Relaxed point defects in KAgCO3 (Ibca)

Each is one defect in a periodic cell, named by the atoms that it adds and removes. Nearby atoms may have rearranged, and its site needn't be the most stable one. Unless it was free, the lattice is the bulk crystal's, which may come from another functional.

One interstitial C atom (Ag16C17K16O48, charge +2), loosely relaxed in r2SCAN:
97
Lattice="-2.843 -2.9413 10.2905 -11.3719 0 0 -5.686 -11.7652 0" pbc="T T T"
Ag -9.952 -10.935 0.002
Ag -12.862 -9.563 0.036
Ag -7.135 -9.574 0.025
Ag -12.905 -6.586 0.011
Ag -4.268 -2.097 0.029
Ag -15.665 -10.979 0.066
Ag -4.264 -7.992 0.119
Ag -7.172 -6.499 0.075
Ag -9.998 -5.176 0.06
Ag -12.71 -3.674 0.122
Ag -1.484 -0.724 0.121
O -10.921 -8.224 1.845
O -9.384 -11.124 1.984
O -7.793 -9.484 2
O -13.601 -9.407 1.995
O -12.426 -6.521 2.006
O -9.488 -5.211 2.039
O -3.858 -5.242 1.967
O -7.729 -3.753 1.96
O -2.21 -3.662 2.017
O -10.681 -2.318 1.967
O -4.957 -2.277 1.975
O -6.552 -0.645 1.98
O -15.139 -11.085 2.055
O -5.008 -8.128 2.144
O -0.941 -0.735 2.105
O -6.7 -6.612 2.177
C -11.659 -7.412 2.545
C -8.598 -10.309 2.616
C -3.024 -4.476 2.613
C -8.624 -4.42 2.621
C -5.757 -1.467 2.6
C -14.35 -10.24 2.652
C -5.941 -7.478 2.659
C -11.47 -1.564 2.659
K -8.995 -7.43 3.409
K -11.485 -10.356 3.707
K -8.608 -1.451 3.691
K -5.79 -10.569 3.847
O -11.611 -7.479 3.822
K -14.312 -7.34 3.827
K -11.498 -4.428 3.751
K -5.798 -4.304 3.808
K -2.945 -1.534 3.764
O -8.625 -10.295 3.891
O -14.325 -10.229 3.928
O -3.022 -4.52 3.892
O -8.654 -4.339 3.888
O -11.433 -1.614 3.938
O -5.772 -1.48 3.879
O -6.172 -7.872 3.996
C -6.835 -7.069 4.917
O -7.347 -7.918 5.747
O -14.175 -13.052 6.428
O -11.234 -10.196 6.426
K -11.34 -7.421 6.428
K -8.332 -4.067 6.426
O -8.478 -13.259 6.472
K -8.459 -10.484 6.528
O -16.978 -10.41 6.462
O -14.014 -7.131 6.531
O -11.354 -4.461 6.456
O -5.571 -4.268 6.486
K -16.999 -13.267 6.624
K -11.309 -13.116 6.577
K -14.146 -10.253 6.596
K -14.126 -4.282 6.564
O -8.928 -6.575 6.945
C -8.068 -7.386 7.149
K -5.198 -7.109 7.111
C -14.167 -13.09 7.706
C -17.021 -10.302 7.725
C -11.231 -10.191 7.706
C -11.095 -4.516 7.694
C -8.471 -13.247 7.75
C -13.92 -7.212 7.801
C -5.621 -4.274 7.759
O -7.561 -8.051 8.041
O -10.329 -3.622 8.236
O -13.326 -13.89 8.294
O -12.033 -10.991 8.333
O -16.216 -9.446 8.302
O -10.4 -9.388 8.316
O -13.241 -8.172 8.324
O -6.451 -5.101 8.347
O -19.031 -14.059 8.367
O -9.249 -12.415 8.37
O -14.992 -12.333 8.364
O -6.491 -11.026 8.4
O -11.602 -5.496 8.419
O -4.832 -3.491 8.419
O -14.546 -6.32 8.537
Ag -12.901 -10.962 10.228
Ag -7.098 -7.997 10.198
Ag -10.631 -6.325 10.181
Ag -13.064 -5.022 10.169
Ag -9.805 -3.611 10.247

O in place of one K atom (Ag16C16K15O49, charge -3, atomic moments summing to 1.6 μB), loosely relaxed in r2SCAN:
96
Lattice="-2.843 -2.9413 10.2905 -11.3719 0 0 -5.686 -11.7652 0" pbc="T T T"
Ag -10.004 -10.997 0.019
Ag -15.539 -10.924 0.001
Ag -4.23 -7.973 0.014
Ag -12.73 -6.658 0.054
O -10.431 -2.319 1.84
O -7.684 -9.308 1.914
O -3.668 -5.232 1.937
O -0.73 -0.77 1.926
O -14.934 -11.078 1.982
O -9.188 -11.023 1.985
O -13.369 -9.425 1.976
O -10.521 -8.121 1.985
O -4.819 -8.041 1.996
O -12.167 -6.555 2.049
O -6.465 -6.467 1.956
O -9.301 -5.196 1.996
O -13.367 -3.692 1.951
O -7.684 -3.594 2.024
O -4.911 -2.294 2.091
O -6.454 -0.617 2.114
C -11.283 -1.582 2.512
C -14.135 -10.283 2.607
C -8.498 -10.076 2.579
C -11.334 -7.358 2.641
C -5.618 -7.226 2.598
C -2.814 -4.488 2.567
C -8.499 -4.387 2.631
C -5.708 -1.48 2.72
K -2.774 -1.497 3.568
K -11.281 -10.336 3.723
K -14.202 -7.443 3.72
K -8.435 -7.26 3.691
K -11.347 -4.419 3.671
K -8.554 -1.397 3.69
O -8.651 -9.883 3.817
O -2.781 -4.543 3.841
K -5.646 -4.346 3.753
O -11.289 -1.707 3.773
O -14.055 -10.325 3.877
O -11.32 -7.382 3.917
O -5.581 -7.121 3.868
O -8.523 -4.398 3.91
O -5.745 -1.546 4.001
O -7.909 -12.135 5.634
O -11.342 -4.494 6.246
O -14.234 -13.155 6.338
O -8.442 -7.171 6.335
O -11.412 -10.181 6.383
O -14.169 -7.453 6.374
O -5.693 -4.471 6.39
K -17.121 -13.067 6.456
K -14.241 -10.298 6.484
O -16.968 -10.116 6.467
K -8.469 -10.01 6.516
K -5.648 -7.373 6.475
K -11.327 -7.337 6.533
K -14.219 -4.633 6.48
K -11.377 -13.167 6.575
K -8.518 -4.315 6.567
O -3.242 -2.166 6.555
C -11.373 -4.384 7.524
C -14.215 -13.162 7.618
C -8.497 -7.222 7.613
C -8.639 -13.514 7.706
C -16.982 -10.162 7.731
C -11.381 -10.226 7.656
C -14.165 -7.411 7.655
C -5.696 -4.504 7.672
O -10.65 -3.509 8.121
O -13.395 -13.958 8.226
O -7.688 -8.022 8.238
O -9.374 -6.498 8.223
O -12.156 -5.214 8.167
O -19.009 -14.072 8.33
O -9.351 -12.571 8.277
O -15.011 -12.354 8.253
O -17.806 -10.951 8.346
O -12.182 -11.04 8.274
O -10.552 -9.449 8.285
O -13.329 -8.165 8.293
O -14.984 -6.603 8.25
O -6.476 -5.341 8.276
O -4.916 -3.696 8.318
O -16.142 -9.389 8.378
Ag -7.139 -7.96 10.248
Ag -15.632 -6.685 10.237
Ag -12.663 -5.043 10.169
Ag -9.813 -3.675 10.203
Ag -15.596 -12.546 10.265
Ag -9.875 -12.548 10.273
Ag -12.764 -10.975 10.276
Ag -9.918 -9.575 10.267
Ag -12.723 -7.998 10.286
Ag -9.906 -6.551 10.285
Ag -7.286 -5.041 10.269
Ag -4.278 -3.766 10.282

O in place of one K atom (Ag16C16K15O49, charge -2, atomic moments summing to 0.8 μB), loosely relaxed in r2SCAN:
96
Lattice="-2.843 -2.9413 10.2905 -11.3719 0 0 -5.686 -11.7652 0" pbc="T T T"
Ag -15.593 -10.928 0.001
Ag -4.245 -7.99 0.016
Ag -9.906 -5.066 0.004
Ag -1.401 -0.816 0.004
Ag -12.745 -6.641 0.066
O -7.699 -9.324 1.893
O -6.462 -6.464 1.945
O -3.648 -5.232 1.95
O -10.451 -2.318 1.877
O -4.902 -2.272 1.947
O -6.475 -0.625 1.925
O -14.933 -11.098 1.962
O -9.226 -11.022 1.95
O -13.374 -9.438 1.968
O -10.527 -8.108 1.983
O -4.826 -8.049 2.001
O -9.287 -5.178 1.996
O -13.354 -3.679 1.966
O -7.667 -3.573 1.985
O -0.738 -0.754 1.954
O -12.166 -6.533 2.056
C -11.295 -1.566 2.547
C -14.14 -10.3 2.594
C -8.514 -10.089 2.556
C -11.333 -7.34 2.644
C -5.621 -7.225 2.597
C -2.798 -4.482 2.581
C -8.481 -4.364 2.611
C -5.709 -1.458 2.562
K -2.794 -1.497 3.588
K -11.292 -10.318 3.707
K -14.207 -7.447 3.725
K -8.431 -7.267 3.693
K -11.334 -4.406 3.702
K -5.624 -4.335 3.735
K -8.559 -1.396 3.698
O -8.66 -9.924 3.795
O -11.295 -1.679 3.808
O -5.745 -1.478 3.835
O -14.057 -10.35 3.863
O -11.31 -7.365 3.921
O -5.587 -7.111 3.866
O -2.772 -4.529 3.855
O -8.486 -4.351 3.889
O -7.953 -12.112 5.643
O -11.307 -4.43 6.325
O -14.194 -13.202 6.384
O -11.419 -10.19 6.379
O -14.186 -7.465 6.384
O -8.475 -7.131 6.376
O -5.689 -4.462 6.393
K -17.14 -13.064 6.477
K -11.364 -13.133 6.507
K -14.25 -10.309 6.498
O -16.976 -10.12 6.477
K -8.474 -9.97 6.514
K -5.652 -7.366 6.477
K -14.187 -4.675 6.498
K -8.505 -4.31 6.524
K -11.332 -7.342 6.552
O -3.265 -2.227 6.553
C -11.328 -4.4 7.6
C -8.65 -13.559 7.693
C -14.201 -13.204 7.662
C -16.99 -10.166 7.741
C -11.385 -10.237 7.653
C -14.182 -7.424 7.664
C -8.494 -7.184 7.653
C -5.712 -4.466 7.671
O -12.127 -5.218 8.221
O -10.543 -3.579 8.224
O -18.998 -14.097 8.316
O -13.394 -14.011 8.288
O -9.367 -12.62 8.264
O -15.008 -12.399 8.28
O -12.184 -11.053 8.272
O -10.556 -9.456 8.282
O -13.343 -8.177 8.302
O -7.679 -7.99 8.257
O -15.002 -6.613 8.26
O -9.353 -6.446 8.287
O -6.571 -5.246 8.265
O -4.899 -3.713 8.331
O -17.81 -10.962 8.357
O -16.151 -9.391 8.389
Ag -12.741 -5.057 10.193
Ag -9.953 -3.679 10.225
Ag -12.716 -13.884 10.266
Ag -9.866 -12.563 10.259
Ag -15.628 -12.508 10.265
Ag -12.765 -10.952 10.275
Ag -9.919 -9.614 10.258
Ag -7.094 -7.999 10.252
Ag -15.61 -6.677 10.256
Ag -9.934 -6.636 10.277
Ag -7.13 -5.076 10.256
